Relaxed point defects in Ca2MoO5 (C2)

Each is one defect in a periodic cell, named by the atoms that it adds and removes. Nearby atoms may have rearranged, and its site needn't be the most stable one. Unless it was free, the lattice is the bulk crystal's, which may come from another functional.

One interstitial Mg atom (Ca16MgMo8O40, charge +2), relaxed in HSE06:
65
Lattice="-10.4136 0 0.0113 3.639 -8.6789 -5.3259 -3.639 -8.6789 5.3259" pbc="T T T"
O -5.08 -8.758 -4.584
Ca 0.564 -8.555 -3.968
Ca -4.522 -10.878 -3.929
Ca -4.542 -6.571 -3.949
O -2.205 -6.668 -3.652
O -2.227 -10.995 -3.646
O -7.564 -9.161 -3.601
Mg -8.489 -10.795 -2.576
O 0.842 -12.471 -1.751
O -4.524 -11.058 -1.702
O 0.837 -9.167 -1.719
O -4.54 -6.634 -1.671
O 0.673 -4.338 -1.716
Ca -7.35 -13.106 -1.353
Ca -2.213 -10.88 -1.422
Ca -7.291 -8.495 -1.36
Ca -2.199 -6.561 -1.381
Ca -7.436 -4.294 -1.363
O -7.027 -10.816 -0.866
O -1.574 -13.047 -0.753
O -1.662 -8.756 -0.758
O -6.951 -15.252 -0.67
O -6.942 -6.402 -0.654
O -1.717 -4.388 -0.629
O -6.915 -2.173 -0.648
O 0.026 -2.195 -0.252
O 0.08 -6.767 -0.211
Mo -5.222 -10.603 -0.073
O -5.225 -8.861 -0.085
Mo -0.014 -3.921 -0.073
Mo -0.026 -17.188 0.013
Mo -5.202 -14.924 -0.004
O -5.262 -13.176 -0.019
Mo -10.355 -8.5 -0.029
Mo -5.169 -6.202 0.009
O -5.114 -4.457 0.035
Mo -5.165 -1.905 0.031
O -5.161 -0.159 0.03
Mo -10.373 -12.613 0.059
O -10.465 -15.454 0.189
O -10.417 -10.885 0.244
O -8.672 -13.079 0.624
O -3.485 -10.85 0.623
O -8.601 -8.677 0.645
O -3.432 -15.121 0.654
O -3.428 -6.548 0.671
O -8.803 -4.36 0.715
O -3.391 -2.143 0.774
Ca -2.964 -12.989 1.336
Ca -2.95 -8.701 1.335
Ca -8.164 -10.816 1.374
Ca -8.167 -6.524 1.371
Ca -3.018 -4.374 1.356
O -5.926 -10.992 1.582
O -11.074 -13.038 1.69
O -11.043 -8.678 1.656
O -5.853 -6.63 1.666
O -11.194 -3.797 1.75
O -8.166 -6.628 3.648
O -8.132 -10.97 3.681
O -2.98 -8.681 3.651
Ca -5.886 -10.828 3.915
Ca -5.854 -6.544 3.947
Ca -11.075 -8.708 3.97
O -5.418 -8.7 4.672

One interstitial Mg atom (Ca16MgMo8O40, charge +1, atomic moments summing to 0.9 μB), relaxed in HSE06:
65
Lattice="-10.4136 0 0.0113 3.639 -8.6789 -5.3259 -3.639 -8.6789 5.3259" pbc="T T T"
O -4.965 -8.766 -4.617
Ca 0.687 -8.659 -3.926
Ca -4.55 -6.575 -3.92
O -2.114 -10.936 -3.677
O -2.225 -6.627 -3.629
O -7.427 -8.975 -3.476
Mg -6.958 -10.829 -2.965
O -4.858 -10.896 -1.946
O 0.675 -4.057 -1.78
O 0.643 -8.626 -1.651
O -4.538 -6.545 -1.653
O 0.622 -13.343 -1.609
Ca -7.487 -4.308 -1.454
Ca -2.175 -10.809 -1.444
Ca -2.248 -6.457 -1.374
Ca -7.503 -8.437 -1.27
Ca -7.51 -13.187 -1.215
O -7.13 -10.797 -0.884
O -6.795 -2.203 -0.765
O -1.794 -13.002 -0.716
O -1.755 -8.637 -0.673
O -6.925 -15.298 -0.646
O -6.934 -6.381 -0.61
O -1.7 -4.36 -0.557
O -0.022 -11.022 -0.057
Mo -5.299 -10.537 -0.147
O -5.313 -8.802 -0.09
Mo -10.338 -17.254 0.024
Mo -5.173 -14.955 0.013
O -5.238 -13.206 -0.047
Mo -0.054 -12.775 -0.001
Mo -0.039 -8.269 0.021
O -0.044 -6.512 0.044
Mo -5.168 -6.137 0.034
Mo -10.363 -4.081 0.029
Mo -5.049 -1.896 -0.05
O -5.092 -0.153 -0.012
O -10.397 -15.515 0.128
O -5.096 -4.4 0.05
O -10.255 -2.214 0.272
O -3.562 -10.82 0.419
O -3.434 -15.185 0.709
O -8.733 -13.043 0.749
O -8.725 -8.606 0.719
O -3.438 -6.51 0.686
O -8.651 -4.423 0.669
O -3.343 -2.178 0.654
Ca -7.941 -2.263 1.189
Ca -3.043 -12.965 1.324
Ca -8.281 -10.821 1.319
Ca -3.006 -8.67 1.338
O -5.982 -10.965 1.484
Ca -8.11 -6.484 1.453
Ca -2.926 -4.326 1.457
O -11.179 -13.205 1.642
O -11.142 -8.729 1.683
O -5.825 -6.579 1.713
O -11.134 -3.98 1.962
O -8.02 -10.923 3.594
O -2.947 -8.848 3.647
O -8.112 -6.678 3.684
Ca -5.77 -10.899 3.886
Ca -11.023 -8.72 3.938
Ca -5.794 -6.555 4.005
O -5.332 -8.784 4.723

One interstitial Mg atom (Ca16MgMo8O40, atomic moments summing to 1.8 μB), loosely relaxed in HSE06:
65
Lattice="-10.4136 0 0.0113 3.639 -8.6789 -5.3259 -3.639 -8.6789 5.3259" pbc="T T T"
O -4.957 -8.765 -4.623
Ca 0.691 -8.674 -3.928
Ca -4.554 -6.568 -3.935
O -2.107 -10.959 -3.686
O -2.235 -6.641 -3.633
O -7.42 -8.989 -3.482
Mg -6.886 -10.839 -2.936
O -4.831 -10.907 -2.001
O 0.678 -4.08 -1.769
O 0.648 -8.594 -1.659
O -4.535 -6.525 -1.669
O 0.62 -13.322 -1.608
Ca -7.49 -4.312 -1.459
Ca -2.313 -10.816 -1.434
Ca -2.251 -6.461 -1.377
Ca -7.511 -8.454 -1.269
Ca -7.503 -13.16 -1.201
O -7.169 -10.789 -0.897
O -6.796 -2.208 -0.774
O -6.93 -15.301 -0.659
O -1.799 -12.999 -0.725
O -1.749 -8.633 -0.688
O -6.937 -6.389 -0.615
O -1.701 -4.371 -0.552
O -5.241 -13.234 -0.066
O -0.029 -10.993 -0.067
Mo -5.319 -10.459 -0.149
O -5.311 -8.721 -0.076
Mo -10.338 -17.264 0.03
Mo -5.17 -14.974 0.009
Mo -0.069 -12.736 -0.005
Mo -0.047 -8.274 0.02
Mo -5.165 -6.158 0.033
O -5.094 -4.419 0.046
Mo -10.365 -4.091 0.037
Mo -5.044 -1.906 -0.049
O -5.089 -0.159 -0.009
O -10.399 -15.524 0.136
O -0.05 -6.514 0.057
O -10.247 -2.223 0.27
O -3.514 -10.796 0.483
O -3.435 -15.186 0.715
O -8.731 -8.609 0.72
O -3.439 -6.522 0.685
O -8.649 -4.435 0.672
O -3.338 -2.184 0.654
O -8.749 -13.041 0.751
Ca -7.934 -2.271 1.185
Ca -3.093 -12.892 1.32
Ca -8.191 -10.83 1.309
Ca -3.022 -8.719 1.335
Ca -8.107 -6.494 1.451
Ca -2.925 -4.324 1.461
O -11.198 -13.161 1.637
O -5.945 -11.001 1.567
O -11.149 -8.724 1.684
O -5.83 -6.554 1.725
O -11.13 -3.982 1.964
O -8.026 -10.941 3.602
O -2.944 -8.856 3.654
O -8.105 -6.706 3.68
Ca -5.748 -10.908 3.839
Ca -11.024 -8.73 3.936
Ca -5.791 -6.55 4.017
O -5.331 -8.782 4.721

One interstitial Mg atom (Ca16MgMo8O40, charge -1, atomic moments summing to 2.8 μB), loosely relaxed in HSE06:
65
Lattice="-10.4136 0 0.0113 3.639 -8.6789 -5.3259 -3.639 -8.6789 5.3259" pbc="T T T"
O -4.971 -8.743 -4.588
Ca 0.626 -8.712 -3.972
Ca -4.547 -6.562 -3.939
O -2.119 -11.028 -3.675
O -2.23 -6.722 -3.602
O -7.424 -8.972 -3.49
Mg -6.904 -10.822 -2.946
O -4.858 -10.893 -1.998
O 0.666 -4.1 -1.786
O 0.637 -8.604 -1.664
O -4.53 -6.501 -1.669
O 0.642 -13.292 -1.606
Ca -7.49 -4.257 -1.473
Ca -2.325 -10.817 -1.449
Ca -2.253 -6.468 -1.364
Ca -2.164 -15.227 -1.301
Ca -7.526 -8.426 -1.296
Ca -7.455 -13.163 -1.185
O -7.174 -10.765 -0.897
O -6.917 -2.176 -0.81
O -1.793 -12.993 -0.738
O -1.757 -8.639 -0.675
O -6.967 -15.296 -0.641
O -6.931 -6.368 -0.62
O -1.698 -4.385 -0.548
Mo -5.33 -10.423 -0.151
O -0.026 -10.978 -0.062
O -5.315 -8.683 -0.076
Mo -10.332 -17.241 0.024
Mo -5.172 -15.112 0.022
O -5.237 -13.352 -0.037
Mo -0.061 -12.725 -0.008
Mo -0.041 -8.286 0.018
Mo -5.159 -6.141 0.038
O -5.079 -4.4 0.045
Mo -10.361 -4.088 0.03
Mo -5.052 -2.002 -0.048
O -5.115 -0.124 0.011
O -10.391 -15.496 0.13
O -0.047 -6.524 0.052
O -10.256 -2.218 0.253
O -3.527 -10.793 0.473
O -3.407 -15.194 0.706
O -8.715 -8.603 0.709
O -3.441 -6.524 0.696
O -8.649 -4.433 0.665
O -3.217 -2.145 0.674
O -8.745 -13.026 0.758
Ca -7.941 -2.245 1.161
Ca -3.129 -12.92 1.296
Ca -8.186 -10.822 1.327
Ca -2.997 -8.728 1.357
Ca -8.106 -6.486 1.445
Ca -2.92 -4.254 1.462
O -11.205 -13.154 1.624
O -5.941 -10.983 1.562
O -11.129 -8.732 1.685
O -5.837 -6.527 1.728
O -11.11 -3.981 1.972
O -8.029 -11.022 3.597
O -2.909 -8.835 3.662
O -8.114 -6.762 3.66
Ca -5.774 -10.893 3.893
Ca -10.942 -8.741 3.966
O -5.311 -8.752 4.688

One interstitial Mg atom (Ca16MgMo8O40, charge -2), loosely relaxed in HSE06:
65
Lattice="-10.4136 0 0.0113 3.639 -8.6789 -5.3259 -3.639 -8.6789 5.3259" pbc="T T T"
O -5.081 -8.704 -4.578
Ca 0.45 -8.593 -3.992
Ca -4.556 -6.496 -3.979
Mg 2.477 -10.872 -3.866
O -2.129 -10.971 -3.634
O -7.517 -9.001 -3.613
O -2.254 -6.761 -3.62
O 0.604 -4.463 -1.755
O -4.553 -10.931 -1.741
O 0.634 -8.566 -1.689
O -4.572 -6.539 -1.704
O 0.674 -13.11 -1.627
Ca -2.251 -10.716 -1.401
Ca -2.268 -6.524 -1.376
Ca -7.479 -4.193 -1.384
Ca -7.377 -13.082 -1.268
Ca -7.479 -8.553 -1.344
O -6.993 -10.819 -0.763
O -7.085 -15.21 -0.666
O -1.74 -12.937 -0.727
O -1.907 -8.603 -0.673
O -6.976 -6.403 -0.727
O -7.012 -2.1 -0.712
O -1.894 -4.406 -0.641
Mo 0.023 -17.12 -0.056
O 0.003 -10.83 -0.064
Mo -5.248 -10.526 -0.083
O -5.273 -8.78 -0.062
Mo -0.018 -4.48 -0.071
O -0.02 -2.414 -0.084
O -5.191 -17.347 0.01
Mo -5.223 -15.22 -0.017
O -5.247 -13.385 -0.04
Mo -0.023 -12.591 -0.003
Mo -0.017 -8.355 0.015
Mo -5.248 -6.132 -0.034
O -5.189 -4.374 -0.034
Mo -5.135 -1.94 0.006
O -10.44 -15.385 0.11
O -10.47 -6.414 0.103
O -3.363 -15.143 0.64
O -3.507 -10.808 0.616
O -8.729 -12.933 0.747
O -8.526 -8.598 0.676
O -3.54 -6.507 0.678
O -8.611 -4.368 0.668
O -3.033 -2.122 0.864
Ca -3.115 -13.013 1.228
Ca -8.185 -2.24 1.244
Ca -2.978 -8.644 1.315
Ca -8.167 -10.713 1.404
Ca -8.208 -6.495 1.372
Ca -3.106 -4.343 1.385
O -5.886 -10.966 1.598
O -11.181 -12.963 1.655
O -11.086 -8.714 1.697
O -5.914 -6.492 1.66
O -11.192 -4.1 1.794
O -2.913 -8.697 3.625
O -8.178 -6.786 3.602
O -8.008 -10.899 3.687
Ca -5.725 -10.943 3.938
Ca -10.946 -8.681 3.986
Ca -5.893 -6.482 3.964
O -5.348 -8.682 4.613

One interstitial Mg atom (Ca16MgMo8O40, charge -3, atomic moments summing to 0.9 μB), loosely relaxed in HSE06:
65
Lattice="-10.4136 0 0.0113 3.639 -8.6789 -5.3259 -3.639 -8.6789 5.3259" pbc="T T T"
O -5.087 -8.72 -4.579
Ca 0.455 -8.535 -4.006
Mg 2.425 -10.843 -3.835
O -2.122 -11.066 -3.635
O -7.546 -8.974 -3.622
O -2.25 -6.73 -3.641
O 0.63 -4.423 -1.824
O -4.523 -10.847 -1.746
O 0.648 -8.682 -1.724
O -4.554 -6.541 -1.705
O 0.643 -13.264 -1.611
Ca -2.176 -10.762 -1.361
Ca -7.491 -8.542 -1.35
Ca -2.218 -6.544 -1.388
Ca -7.55 -4.26 -1.445
Ca -2.25 -15.062 -1.342
Ca -7.391 -13.038 -1.223
O -1.872 -12.881 -0.754
O -6.971 -10.752 -0.793
O -7.114 -15.189 -0.694
O -1.874 -8.599 -0.674
O -6.973 -6.403 -0.716
O -6.976 -2.154 -0.698
O -1.82 -4.417 -0.613
Mo 0.017 -17.119 -0.058
Mo -5.241 -10.478 -0.082
O -5.268 -8.724 -0.07
Mo -0.03 -4.377 -0.063
O -0.043 -2.363 -0.068
Mo -5.226 -15.073 -0.027
O -5.248 -13.207 -0.041
Mo -0.026 -12.708 0.004
O 0.01 -10.821 -0.048
Mo -0.005 -8.489 0.001
Mo -5.233 -6.162 -0.035
O -5.169 -4.411 -0.021
Mo -5.15 -2.028 -0.004
O -5.179 -0.164 0.004
O -10.441 -15.388 0.114
O -10.445 -6.517 0.064
O -3.337 -15.112 0.646
O -3.517 -10.741 0.639
O -8.542 -8.596 0.668
O -3.517 -6.509 0.67
O -8.708 -4.377 0.686
O -8.588 -12.89 0.765
O -3.099 -2.135 0.825
Ca -3.108 -12.975 1.217
Ca -8.187 -15.096 1.321
Ca -2.937 -8.632 1.325
Ca -8.174 -2.232 1.289
Ca -8.23 -10.764 1.353
Ca -8.231 -6.522 1.371
Ca -3.083 -4.391 1.466
O -5.911 -10.866 1.602
O -11.159 -13.098 1.656
O -11.073 -8.773 1.722
O -5.908 -6.503 1.656
O -11.261 -4.024 1.874
O -2.907 -8.696 3.629
O -8.175 -6.734 3.609
O -8.014 -11.017 3.685
Ca -5.744 -10.911 3.903
Ca -10.948 -8.652 4.007
O -5.347 -8.679 4.6

One interstitial Al atom (AlCa16Mo8O40, charge +3), loosely relaxed in r2SCAN:
65
Lattice="-10.4136 0 0.0113 3.639 -8.6789 -5.3259 -3.639 -8.6789 5.3259" pbc="T T T"
O -5.101 -8.799 -4.56
Ca -4.583 -6.508 -3.982
Ca -4.492 -10.932 -3.904
Ca 0.46 -8.503 -3.919
O -2.237 -6.709 -3.682
O -1.957 -11.153 -3.61
O -7.593 -9.229 -3.576
O -4.465 -10.903 -1.711
O 0.663 -8.468 -1.668
O -4.632 -6.64 -1.734
O 0.707 -4.271 -1.732
O 0.664 -13.316 -1.609
Ca -7.443 -8.601 -1.363
Ca -2.36 -6.584 -1.443
Ca -7.338 -4.352 -1.412
Ca -2.2 -15.147 -1.336
Ca -7.453 -12.995 -1.317
Ca -2.165 -10.793 -1.335
O -6.975 -15.184 -0.685
O -1.75 -12.97 -0.684
O -6.974 -10.795 -0.728
O -1.705 -8.631 -0.637
O -7.034 -6.473 -0.633
O -1.759 -4.521 -0.619
O -6.896 -2.191 -0.624
Mo 0.025 -17.141 -0.065
O 0.051 -10.939 -0.076
Mo -5.222 -10.505 -0.062
Mo -0.012 -4.283 -0.12
O -0.183 -2.348 -0.132
Mo -5.22 -14.853 -0.009
O -5.256 -13.089 -0.03
Mo -10.406 -12.711 0.026
O -5.247 -8.734 -0.049
Mo -5.243 -6.278 -0.011
O -5.215 -4.488 -0.021
Mo -5.172 -2.04 -0.008
O -5.1 -0.287 0.023
Mo -10.405 -8.24 0.063
O -10.445 -15.413 0.21
O -10.421 -6.408 0.162
O -3.478 -6.55 0.618
O -3.45 -15.076 0.678
O -8.661 -12.988 0.732
O -3.467 -10.771 0.66
O -8.683 -8.644 0.687
O -8.801 -4.386 0.784
O -3.032 -2.17 0.801
Ca -2.99 -12.913 1.272
Al -1.318 -2.152 1.298
Ca -8.179 -10.82 1.366
Ca -2.98 -8.647 1.351
Ca -8.129 -6.512 1.454
Ca -3.2 -4.451 1.494
O -5.897 -10.925 1.622
O -11.121 -13.078 1.702
O -11.079 -8.676 1.734
O -5.857 -6.615 1.718
O -11.32 -3.781 1.808
O -2.908 -8.663 3.63
O -8.021 -11.134 3.725
O -8.163 -6.674 3.683
Ca -5.784 -10.871 3.801
Ca -10.978 -8.651 3.99
O -5.377 -8.699 4.687

One interstitial Al atom (AlCa16Mo8O40, charge +1, atomic moments summing to 1.8 μB), loosely relaxed in r2SCAN:
65
Lattice="-10.4136 0 0.0113 3.639 -8.6789 -5.3259 -3.639 -8.6789 5.3259" pbc="T T T"
O -5.094 -8.76 -4.533
Al 2.369 -10.801 -3.998
Ca 0.363 -8.574 -3.958
Ca -4.581 -6.509 -3.963
O -2.009 -11.181 -3.57
O -7.575 -9.179 -3.562
O -2.242 -6.669 -3.645
O 0.711 -4.379 -1.78
O -4.497 -10.886 -1.703
O 0.648 -8.59 -1.682
O -4.596 -6.629 -1.71
O 0.646 -13.325 -1.596
Ca -7.465 -8.594 -1.359
Ca -2.314 -6.53 -1.391
Ca -7.44 -4.331 -1.376
Ca -2.216 -15.154 -1.327
Ca -7.458 -12.989 -1.286
Ca -2.192 -10.809 -1.344
O -6.991 -15.182 -0.666
O -1.768 -12.98 -0.665
O -6.981 -10.783 -0.691
O -1.738 -8.64 -0.641
O -7.033 -6.474 -0.637
O -1.802 -4.457 -0.58
O -7.002 -2.204 -0.633
Mo 0.033 -17.147 -0.063
O 0.028 -10.945 -0.063
Mo -0.024 -4.279 -0.08
O -0.153 -2.283 -0.096
Mo -5.23 -14.884 -0.001
O -5.256 -13.115 -0.019
Mo -10.421 -12.72 0.038
Mo -5.221 -10.492 -0.041
O -5.243 -8.719 -0.025
Mo -10.414 -8.299 0.046
Mo -5.239 -6.257 -0.002
O -5.218 -4.467 -0.02
Mo -5.196 -2.134 -0.005
O -5.185 -0.275 0.02
O -10.432 -6.494 0.106
O -10.442 -15.41 0.204
O -3.457 -15.105 0.671
O -8.664 -12.984 0.741
O -3.468 -10.773 0.667
O -8.673 -8.65 0.685
O -3.463 -6.526 0.658
O -8.777 -4.385 0.794
O -2.974 -2.141 0.839
Ca -3.007 -12.939 1.327
Ca -8.18 -10.821 1.406
Ca -2.959 -8.637 1.368
Ca -8.147 -6.503 1.428
Ca -8.145 -2.246 1.385
Ca -3.191 -4.385 1.486
O -5.887 -10.917 1.645
O -11.11 -13.096 1.707
O -11.072 -8.717 1.737
O -5.868 -6.597 1.724
O -11.333 -3.737 1.907
O -2.88 -8.658 3.639
O -8.021 -11.133 3.691
O -8.179 -6.654 3.664
Ca -5.787 -10.894 3.856
Ca -10.899 -8.703 4.033
O -5.37 -8.68 4.672

One interstitial Al atom (AlCa16Mo8O40, charge -1), loosely relaxed in r2SCAN:
65
Lattice="-10.4136 0 0.0113 3.639 -8.6789 -5.3259 -3.639 -8.6789 5.3259" pbc="T T T"
O -5.067 -8.735 -4.547
Ca 0.409 -8.608 -3.974
O -1.99 -11.079 -3.58
O -7.501 -9.248 -3.557
O -2.249 -6.803 -3.619
O 0.629 -4.431 -1.757
O -4.517 -10.928 -1.724
O 0.656 -8.549 -1.707
O -4.577 -6.568 -1.709
O 0.675 -13.139 -1.595
Ca -2.223 -10.73 -1.371
Ca -2.271 -6.555 -1.36
Ca -7.43 -4.25 -1.352
Ca -2.228 -15.162 -1.329
Ca -7.375 -13.028 -1.253
Ca -7.454 -8.57 -1.336
O -7.087 -15.188 -0.669
O -1.751 -12.928 -0.693
O -6.972 -10.802 -0.702
O -1.896 -8.629 -0.659
O -7.032 -6.413 -0.702
O -1.885 -4.423 -0.573
O -7.023 -2.129 -0.641
Mo 0.047 -17.177 -0.07
O 0.014 -10.769 -0.054
Mo -5.215 -10.511 -0.058
Mo -0.017 -4.55 -0.102
O -0.084 -2.326 -0.119
Mo -5.224 -15.153 -0.005
O -5.233 -13.316 -0.031
Mo -10.424 -12.576 0.038
O -5.239 -8.739 -0.033
Mo -10.416 -8.456 0.039
Mo -5.246 -6.178 -0.019
O -5.221 -4.365 -0.046
Mo -5.185 -2.054 -0.01
O -5.202 -0.128 0.013
O -10.466 -6.462 0.12
O -10.447 -15.431 0.192
O -3.364 -15.148 0.669
O -3.468 -10.789 0.652
O -8.511 -8.643 0.678
O -3.479 -6.479 0.693
O -8.659 -4.379 0.722
O -8.692 -12.909 0.763
O -2.891 -2.148 0.873
Ca -3.095 -12.994 1.232
Ca -8.213 -15.167 1.35
Ca -2.98 -8.605 1.316
Ca -8.215 -2.256 1.325
Al -1.168 -2.199 1.281
Ca -8.137 -10.731 1.419
Ca -8.201 -6.537 1.386
Ca -3.205 -4.342 1.444
O -5.855 -10.977 1.632
O -11.16 -12.955 1.693
O -11.082 -8.726 1.744
O -5.894 -6.53 1.698
O -11.214 -3.852 1.833
O -2.889 -8.682 3.617
O -8.174 -6.826 3.629
O -7.981 -10.99 3.695
Ca -5.72 -10.956 3.869
Ca -10.913 -8.665 4.013
O -5.365 -8.7 4.672

One interstitial Al atom (AlCa16Mo8O40, charge -3, atomic moments summing to 1.8 μB), loosely relaxed in r2SCAN:
65
Lattice="-10.4136 0 0.0113 3.639 -8.6789 -5.3259 -3.639 -8.6789 5.3259" pbc="T T T"
O -4.932 -8.686 -4.565
Ca -4.553 -10.844 -3.957
Ca 0.434 -8.598 -4.037
O -1.989 -11.116 -3.562
O -2.246 -6.638 -3.645
O -7.575 -9.273 -3.545
O 0.723 -4.524 -1.777
O -4.467 -10.841 -1.693
O 0.64 -8.619 -1.735
O -4.571 -6.665 -1.713
O 0.601 -13.436 -1.576
Ca -7.481 -8.545 -1.357
Ca -2.147 -15.131 -1.311
Ca -2.125 -10.776 -1.297
Ca -2.278 -6.532 -1.339
Ca -7.401 -4.326 -1.327
Ca -7.477 -12.979 -1.246
O -6.982 -15.163 -0.694
O -1.887 -12.924 -0.669
O -6.954 -10.756 -0.73
O -1.861 -8.608 -0.657
O -7.122 -6.425 -0.678
O -1.817 -4.373 -0.622
O -7.019 -2.178 -0.632
O 0.052 -10.877 -0.085
Mo -0.025 -4.488 -0.088
O -0.118 -2.322 -0.088
Mo 0.025 -17.213 -0.037
Mo -5.216 -14.913 -0.01
O -5.234 -13.133 -0.032
Mo -5.21 -10.457 -0.036
O -5.236 -8.675 0.004
Mo -10.412 -8.479 0.029
Mo -5.239 -6.322 -0.006
O -5.242 -4.428 -0.041
Mo -5.199 -2.133 -0.015
O -5.198 -0.231 0.019
Mo -10.433 -12.784 0.055
O -10.45 -6.51 0.101
O -10.499 -15.442 0.346
O -3.449 -15.104 0.684
O -3.473 -10.744 0.716
O -8.547 -8.623 0.688
O -3.368 -6.456 0.704
O -8.559 -12.93 0.756
O -8.777 -4.322 0.833
O -2.959 -2.157 0.829
Ca -8.25 -15.163 1.35
Ca -3.007 -12.931 1.314
Al -1.245 -2.222 1.293
Ca -8.24 -10.784 1.358
Ca -2.95 -8.565 1.366
Ca -8.187 -6.517 1.374
Ca -3.289 -4.375 1.472
O -5.901 -10.928 1.626
O -11.121 -13.056 1.743
O -5.88 -6.61 1.725
O -11.06 -8.791 1.756
O -11.385 -3.827 1.931
O -2.906 -8.763 3.629
O -8.007 -11.04 3.676
O -8.156 -6.651 3.652
Ca -5.745 -10.824 3.854
Ca -10.962 -8.691 4.07
O -5.476 -8.641 4.611

One interstitial Al atom (AlCa16Mo8O40, charge -2, atomic moments summing to 0.9 μB), loosely relaxed in r2SCAN:
65
Lattice="-10.4136 0 0.0113 3.639 -8.6789 -5.3259 -3.639 -8.6789 5.3259" pbc="T T T"
O -5.078 -8.751 -4.557
Ca -4.549 -6.513 -3.981
Ca 0.41 -8.525 -3.937
O -1.994 -11.092 -3.588
O -7.578 -9.156 -3.554
O -2.225 -6.748 -3.62
O 0.634 -4.503 -1.815
O -4.488 -10.905 -1.728
O 0.655 -8.698 -1.687
O -4.542 -6.594 -1.7
O 0.675 -13.31 -1.59
Ca -2.209 -6.487 -1.351
Ca -7.535 -4.292 -1.37
Ca -2.185 -10.74 -1.347
Ca -7.462 -8.606 -1.318
Ca -7.369 -13.021 -1.237
O -7.124 -15.179 -0.681
O -1.753 -12.951 -0.719
O -6.978 -10.792 -0.692
O -1.871 -8.596 -0.673
O -6.989 -6.447 -0.716
O -6.981 -2.146 -0.665
O -1.933 -4.377 -0.559
Mo 0.041 -17.18 -0.098
O 0.04 -10.903 -0.09
Mo -0.025 -4.41 -0.068
O -0.106 -2.205 -0.091
Mo -5.222 -15.074 -0.019
O -5.23 -13.185 -0.047
Mo -10.422 -12.688 0.025
Mo -5.209 -10.564 -0.046
O -5.228 -8.785 -0.013
Mo -10.411 -8.438 0.045
Mo -5.232 -6.18 -0.025
O -5.204 -4.396 -0.047
Mo -5.184 -2.031 -0.014
O -5.191 -0.157 0.022
O -10.455 -6.527 0.141
O -10.45 -15.436 0.197
O -3.32 -15.118 0.64
O -3.448 -10.789 0.664
O -8.53 -8.623 0.707
O -3.5 -6.492 0.7
O -8.63 -4.339 0.746
O -8.677 -12.955 0.778
O -2.946 -2.09 0.861
Ca -3.104 -12.998 1.269
Ca -2.968 -8.634 1.3
Ca -8.187 -2.249 1.339
Al -1.221 -2.125 1.302
Ca -8.17 -10.755 1.397
Ca -8.224 -6.492 1.367
Ca -3.134 -4.338 1.464
O -5.873 -10.983 1.647
O -11.147 -13.04 1.687
O -11.081 -8.893 1.723
O -5.91 -6.533 1.68
O -11.295 -3.716 1.937
O -2.866 -8.631 3.594
O -8.19 -6.776 3.61
O -7.991 -10.997 3.693
Ca -5.724 -10.958 3.872
Ca -10.907 -8.639 3.984
Ca -5.884 -6.478 3.979
O -5.358 -8.689 4.621

One interstitial Al atom (AlCa16Mo8O40, atomic moments summing to 2.7 μB), loosely relaxed in r2SCAN:
65
Lattice="-10.4136 0 0.0113 3.639 -8.6789 -5.3259 -3.639 -8.6789 5.3259" pbc="T T T"
O -5.075 -8.747 -4.541
Ca 0.397 -8.583 -3.955
Ca -4.593 -6.512 -3.96
O -2.004 -11.16 -3.573
O -7.56 -9.213 -3.559
O -2.248 -6.661 -3.644
O 0.672 -4.504 -1.788
O -4.502 -10.882 -1.707
O 0.647 -8.612 -1.693
O -4.582 -6.61 -1.708
O 0.637 -13.299 -1.586
Ca -2.198 -10.767 -1.352
Ca -2.285 -6.502 -1.374
Ca -2.214 -15.159 -1.331
Ca -7.462 -12.989 -1.273
Ca -7.482 -8.599 -1.345
Ca -7.483 -4.312 -1.344
O -7 -15.178 -0.665
O -1.77 -12.966 -0.659
O -6.978 -10.791 -0.688
O -1.809 -8.611 -0.653
O -7.019 -6.466 -0.663
O -1.88 -4.406 -0.578
O -6.987 -2.182 -0.645
Mo 0.034 -17.19 -0.067
O 0.021 -10.909 -0.062
Mo -0.032 -4.432 -0.069
O -0.125 -2.289 -0.1
Mo -5.23 -14.896 0.001
O -5.252 -13.125 -0.018
Mo -10.428 -12.687 0.045
Mo -5.22 -10.489 -0.043
O -5.244 -8.718 -0.025
Mo -10.415 -8.347 0.047
Mo -5.242 -6.238 -0.008
O -5.22 -4.45 -0.022
Mo -5.184 -2.106 -0.003
O -5.177 -0.242 0.03
O -10.447 -6.483 0.114
O -10.45 -15.444 0.208
O -3.453 -15.109 0.666
O -3.469 -10.779 0.666
O -8.603 -8.629 0.697
O -3.484 -6.517 0.678
O -8.678 -12.966 0.752
O -8.702 -4.357 0.777
O -2.961 -2.133 0.859
Ca -3.016 -12.945 1.332
Ca -2.947 -8.632 1.348
Al -1.232 -2.167 1.297
Ca -8.174 -10.778 1.416
Ca -8.177 -6.491 1.41
Ca -8.179 -2.253 1.36
Ca -3.18 -4.371 1.467
O -5.881 -10.921 1.642
O -11.12 -13.058 1.715
O -11.072 -8.75 1.75
O -5.884 -6.576 1.717
O -11.322 -3.781 1.916
O -2.882 -8.683 3.631
O -8.007 -11.095 3.696
O -8.184 -6.656 3.662
Ca -5.748 -10.944 3.866
Ca -10.903 -8.697 4.028
O -5.375 -8.682 4.668
